Relaxed point defects in MoNb2CN2 (P-6m2)

Each is one defect in a periodic cell, named by the atoms that it adds and removes. Nearby atoms may have rearranged, and its site needn't be the most stable one. Unless it was free, the lattice is the bulk crystal's, which may come from another functional.

Cu in place of one Nb atom (C12CuMo12N24Nb23), relaxed in r2SCAN:
72
Lattice="4.416 -7.6487 -2.8508 4.416 7.6487 -2.8508 8.832 0 5.7017" pbc="T T T"
C 8.824 -1.659 -4.271
C 7.373 0.842 -4.259
Nb 5.891 -3.403 -2.851
Nb 8.862 -3.39 -2.852
Mo 10.28 -0.846 -2.851
Mo 8.828 1.676 -2.85
Nb 7.351 4.264 -2.851
Mo 7.385 -0.838 -2.85
Nb 5.888 1.701 -2.756
N 4.323 0.793 -1.478
C 7.458 0.793 -1.453
N 5.891 3.51 -1.481
C 5.849 -6.81 -1.432
N 4.414 -4.256 -1.432
N 7.355 -4.245 -1.435
N 10.309 -4.143 -1.373
N 2.941 -1.695 -1.419
N 5.896 -1.69 -1.423
C 8.824 -1.669 -1.428
N 11.773 -1.701 -1.432
C 10.272 0.835 -1.418
N 13.257 0.843 -1.439
N 2.939 3.403 -1.416
N 8.825 3.391 -1.424
N 7.361 5.949 -1.425
Nb 10.304 -5.951 -0.095
Nb 7.337 -5.961 0.003
Nb 5.885 -3.392 -0.001
Nb 8.834 -3.373 0.001
Nb 11.768 -3.391 0
Mo 1.453 -0.829 0.001
Nb 4.428 -0.81 0.001
Mo 7.386 -0.83 -0.001
Mo 10.287 -0.837 -0.001
Nb 13.251 -0.846 0
Mo 16.202 -0.831 0.001
Cu 6.128 1.561 0
Nb 2.947 1.67 0
Mo 8.832 1.665 0
Nb 11.765 1.692 0
Nb 14.73 1.694 0
Nb 7.333 4.22 -0.001
Nb 10.3 4.247 0.001
Nb 8.815 6.799 0
C 11.789 -6.807 1.409
N 10.314 -4.254 1.413
N 13.246 -4.258 1.433
N 7.342 -4.239 1.428
N 5.893 -1.689 1.422
C 8.828 -1.665 1.423
N 11.768 -1.695 1.426
N 14.726 -1.694 1.421
C 10.271 0.836 1.417
N 13.257 0.843 1.438
N 8.825 3.388 1.423
N 11.758 3.408 1.424
N 14.728 3.398 1.439
N 10.307 5.956 1.432
N 4.321 0.792 1.481
C 7.458 0.792 1.452
Nb 11.754 1.687 2.849
Nb 13.245 4.28 2.849
Mo 13.242 -5.968 2.851
Nb 8.829 -3.388 2.851
Nb 11.772 -3.406 2.852
Mo 7.383 -0.837 2.85
Mo 10.282 -0.841 2.85
Nb 13.236 -0.847 2.851
Mo 8.828 1.675 2.85
Nb 10.302 4.253 2.852
C 8.829 -1.656 4.276
C 10.266 0.839 4.285

Cu in place of one Mo atom (C12CuMo11N24Nb24), relaxed in r2SCAN:
72
Lattice="4.416 -7.6487 -2.8508 4.416 7.6487 -2.8508 8.832 0 5.7017" pbc="T T T"
C 8.851 -1.658 -4.288
C 7.394 0.831 -4.262
Mo 4.421 -5.962 -2.851
Nb 5.889 -3.393 -2.85
Nb 8.843 -3.382 -2.851
Mo 7.38 -0.837 -2.851
Mo 10.292 -0.845 -2.851
Nb 5.894 1.683 -2.85
Mo 8.833 1.666 -2.851
Nb 7.375 4.241 -2.848
C 5.861 -6.837 -1.441
N 4.419 -4.27 -1.429
N 7.352 -4.245 -1.428
N 10.32 -4.243 -1.433
N 5.907 -1.693 -1.433
C 8.851 -1.658 -1.414
N 11.775 -1.699 -1.424
N 4.411 0.824 -1.433
C 7.396 0.828 -1.441
C 10.277 0.812 -1.411
N 13.252 0.836 -1.429
N 2.939 3.405 -1.429
N 5.903 3.4 -1.421
N 8.837 3.382 -1.425
N 7.359 5.945 -1.428
N 3.043 -1.759 -1.347
Mo 1.468 -0.848 -0.059
Nb 7.35 -5.97 0
Nb 10.32 -5.96 -0.001
Nb 5.896 -3.412 0
Nb 8.827 -3.383 0.001
Nb 11.794 -3.404 -0.003
Nb 4.428 -0.864 0.002
Nb 13.26 -0.857 -0.003
Mo 7.382 -0.847 0
Mo 16.212 -0.843 0
Nb 2.928 1.696 -0.001
Nb 5.901 1.691 -0.001
Mo 8.84 1.681 0.001
Nb 11.762 1.696 0.001
Nb 14.734 1.707 0.001
Nb 7.362 4.245 -0.001
Nb 10.31 4.247 0
Nb 8.836 6.794 0
Mo 10.302 -0.848 0.059
N 11.877 -1.754 1.347
C 11.801 -6.813 1.429
N 13.246 -4.251 1.43
N 7.355 -4.249 1.43
N 10.323 -4.229 1.437
N 5.886 -1.705 1.429
C 8.754 -1.685 1.384
N 14.74 -1.688 1.431
N 4.418 0.831 1.429
C 7.387 0.834 1.423
N 13.246 0.828 1.432
C 10.253 0.912 1.384
N 8.832 3.402 1.424
N 11.774 3.402 1.427
N 14.738 3.415 1.418
N 10.301 5.949 1.423
Cu 10.09 -0.721 2.85
Nb 11.782 -3.37 2.851
Nb 8.827 -3.339 2.852
Nb 13.224 -0.867 2.851
Mo 7.373 -0.833 2.851
Mo 8.825 1.678 2.851
Nb 11.724 1.674 2.851
Nb 10.314 4.244 2.851
Nb 13.242 4.264 2.85
C 8.752 -1.686 4.32
C 10.253 0.913 4.318

Cu in place of one C atom (C11CuMo12N24Nb24), relaxed in r2SCAN:
72
Lattice="4.416 -7.6487 -2.8508 4.416 7.6487 -2.8508 8.832 0 5.7017" pbc="T T T"
C 8.836 -1.659 -4.273
C 7.398 0.832 -4.275
Nb 8.841 -3.385 -2.851
Mo 7.376 -0.841 -2.865
Mo 10.29 -0.838 -2.854
Nb 5.911 1.69 -2.857
Mo 8.835 1.682 -2.867
Nb 7.353 4.257 -2.857
Mo 4.419 -5.961 -2.833
Nb 5.89 -3.397 -2.849
Nb 4.423 4.268 -2.847
N 5.864 -1.72 -1.457
C 8.847 -1.676 -1.453
C 7.406 0.824 -1.453
C 10.29 0.828 -1.454
N 8.835 3.425 -1.458
C 5.861 -6.817 -1.426
N 4.413 -4.255 -1.429
N 10.33 -4.253 -1.423
N 7.354 -4.248 -1.431
N 2.928 -1.685 -1.432
N 11.762 -1.685 -1.416
N 4.419 0.842 -1.43
N 13.251 0.842 -1.419
N 2.94 3.412 -1.418
N 5.901 3.407 -1.429
N 7.351 5.955 -1.426
Mo 7.325 -0.961 -0.1
Mo 8.911 1.787 -0.099
Nb 7.355 -5.963 -0.004
Nb 10.317 -5.951 0.048
Nb 5.882 -3.418 -0.008
Nb 8.839 -3.389 -0.001
Nb 11.776 -3.385 0.003
Nb 4.415 -0.854 0
Mo 1.457 -0.837 0.004
Mo 10.255 -0.818 0
Nb 13.234 -0.839 0.009
Mo 16.21 -0.836 0.018
Nb 2.94 1.69 0.005
Nb 5.902 1.695 -0.046
Nb 11.769 1.695 0.001
Nb 14.741 1.692 0.01
Nb 7.362 4.256 0.004
Nb 10.308 4.25 0.001
Nb 8.83 6.799 0.001
N 7.358 -4.249 1.42
N 10.312 -4.237 1.432
N 5.872 -1.733 1.421
C 8.776 -1.653 1.425
N 11.745 -1.679 1.428
N 14.722 -1.687 1.431
Cu 7.604 0.712 1.427
N 4.437 0.833 1.425
N 13.245 0.839 1.428
C 10.237 0.881 1.428
N 8.854 3.437 1.433
N 11.776 3.408 1.433
N 14.737 3.41 1.426
C 11.822 -6.818 1.456
N 13.254 -4.21 1.459
N 10.284 5.941 1.461
Nb 13.234 -0.843 2.846
Nb 8.836 -3.385 2.854
Nb 11.767 -3.385 2.857
Mo 10.254 -0.816 2.854
Nb 11.769 1.699 2.853
Nb 10.317 4.272 2.861
Mo 7.326 -0.957 2.953
Mo 8.91 1.794 2.953
C 8.845 -1.669 4.306
C 10.291 0.833 4.307

Cu in place of one N atom (C12CuMo12N23Nb24), relaxed in r2SCAN:
72
Lattice="4.416 -7.6487 -2.8508 4.416 7.6487 -2.8508 8.832 0 5.7017" pbc="T T T"
C 7.393 0.832 -4.27
C 8.797 -1.682 -4.236
Nb 4.534 -0.853 -2.913
Nb 5.911 1.699 -2.85
Mo 4.411 -5.963 -2.845
Nb 5.909 -3.415 -2.85
Nb 8.834 -3.398 -2.847
Mo 7.402 -0.841 -2.842
Mo 10.289 -0.841 -2.838
Mo 8.842 1.679 -2.846
Nb 7.395 4.22 -2.8
Nb 4.424 4.272 -2.849
C 5.848 -6.79 -1.389
N 4.427 -4.268 -1.422
N 7.359 -4.257 -1.431
N 10.324 -4.243 -1.426
N 5.949 -1.694 -1.426
C 8.842 -1.664 -1.424
N 11.774 -1.696 -1.424
Cu 2.854 -1.522 -1.424
N 4.448 0.809 -1.427
C 7.407 0.839 -1.424
C 10.276 0.832 -1.423
N 13.252 0.834 -1.422
N 2.937 3.383 -1.429
N 5.906 3.403 -1.411
N 8.85 3.383 -1.41
N 7.358 5.952 -1.376
Nb 7.354 -5.955 0.005
Nb 10.316 -5.953 0.001
Nb 5.908 -3.409 -0.001
Nb 8.836 -3.391 -0.004
Nb 11.779 -3.391 -0.007
Nb 13.249 -0.853 -0.01
Mo 7.402 -0.838 -0.007
Mo 10.29 -0.837 -0.01
Mo 16.188 -0.84 0.002
Nb 2.93 1.657 -0.001
Nb 5.911 1.696 0
Mo 8.838 1.685 -0.002
Nb 11.77 1.698 -0.001
Nb 14.732 1.7 0.003
Nb 10.315 4.243 0.008
Nb 7.365 4.257 0.009
Nb 8.831 6.797 0.013
Nb 4.533 -0.854 0.063
Mo 1.312 -0.788 0.089
C 11.797 -6.811 1.426
N 13.26 -4.264 1.412
N 7.356 -4.243 1.431
N 10.319 -4.241 1.415
C 8.799 -1.674 1.388
N 11.775 -1.694 1.379
N 14.757 -1.714 1.401
N 4.423 0.843 1.446
C 7.394 0.838 1.422
N 13.259 0.845 1.406
C 10.265 0.864 1.391
N 8.838 3.394 1.426
N 11.775 3.403 1.433
N 14.76 3.417 1.429
N 10.309 5.948 1.427
N 5.925 -1.71 1.453
Nb 11.81 -3.427 2.804
Mo 10.147 -0.782 2.764
Mo 8.822 1.693 2.847
Nb 10.315 4.237 2.847
Nb 8.842 -3.37 2.854
Mo 7.356 -0.837 2.852
Nb 11.762 1.662 2.851
C 8.798 -1.638 4.278
C 10.234 0.822 4.276
